Relaxed point defects in TiSi2 (P6222)

Each is one defect in a periodic cell, named by the atoms that it adds and removes. Nearby atoms may have rearranged, and its site needn't be the most stable one. Unless it was free, the lattice is the bulk crystal's, which may come from another functional.

Ge in place of one Si atom (GeSi47Ti24), relaxed in r2SCAN:
72
Lattice="4.7079 8.1544 0 4.7079 -8.1544 0 0 0 -13.1103" pbc="T T T"
Ge 4.712 -6.812 -13.109
Ti 4.711 -4.056 -13.109
Si 7.066 -2.757 -13.107
Ti 7.057 -0.003 -13.105
Si 4.711 1.319 -13.108
Si 2.38 2.784 -13.103
Ti 4.711 4.078 -13.109
Si 3.496 -4.732 -10.924
Si 5.926 -3.417 -10.921
Ti 3.535 -2.037 -10.925
Si 1.143 -0.658 -10.924
Si 5.847 -0.658 -10.923
Si 8.258 0.644 -10.889
Si 3.571 0.66 -10.924
Ti 1.189 2.042 -10.909
Ti 5.888 2.04 -10.923
Si 3.503 3.423 -10.918
Si 5.927 4.738 -10.923
Ti 3.535 6.118 -10.922
Ti 3.535 -6.112 -8.735
Si 5.925 -4.732 -8.735
Si 3.498 -3.416 -8.739
Ti 1.18 -2.037 -8.738
Ti 5.887 -2.036 -8.737
Si 3.57 -0.658 -8.739
Si 8.279 -0.661 -8.731
Si 1.143 0.657 -8.735
Si 5.851 0.66 -8.737
Ti 3.533 2.04 -8.739
Si 5.926 3.421 -8.738
Si 3.497 4.739 -8.735
Si 4.711 -6.836 -6.554
Ti 4.712 -4.075 -6.554
Si 2.358 -2.76 -6.556
Si 7.064 -2.76 -6.552
Si 4.711 -1.314 -6.553
Ti 2.359 0.002 -6.554
Ti 7.065 0.001 -6.553
Si 4.712 1.319 -6.554
Si 2.358 2.763 -6.554
Si 7.064 2.763 -6.553
Ti 4.712 4.079 -6.554
Si 4.711 6.839 -6.554
Si 3.497 -4.731 -4.373
Si 5.924 -3.416 -4.368
Ti 3.534 -2.036 -4.371
Si 1.143 -0.662 -4.379
Si 5.852 -0.657 -4.369
Si 3.571 0.661 -4.37
Si 8.279 0.657 -4.372
Ti 1.179 2.043 -4.372
Ti 5.889 2.04 -4.369
Si 3.497 3.421 -4.369
Si 5.926 4.739 -4.372
Ti 3.534 6.118 -4.37
Si 5.927 -4.732 -2.185
Si 3.497 -3.418 -2.186
Ti 1.182 -2.036 -2.186
Ti 5.889 -2.037 -2.183
Si 3.577 -0.658 -2.186
Si 8.281 -0.657 -2.182
Si 1.165 0.642 -2.221
Si 5.852 0.66 -2.184
Ti 3.535 2.04 -2.184
Ti 8.236 2.042 -2.199
Si 5.92 3.423 -2.189
Si 3.497 4.738 -2.185
Si 2.357 -2.758 0
Si 4.711 -1.312 0.001
Ti 2.365 -0.003 -0.003
Si 7.042 2.782 -0.006
Si 4.712 6.8 0.001
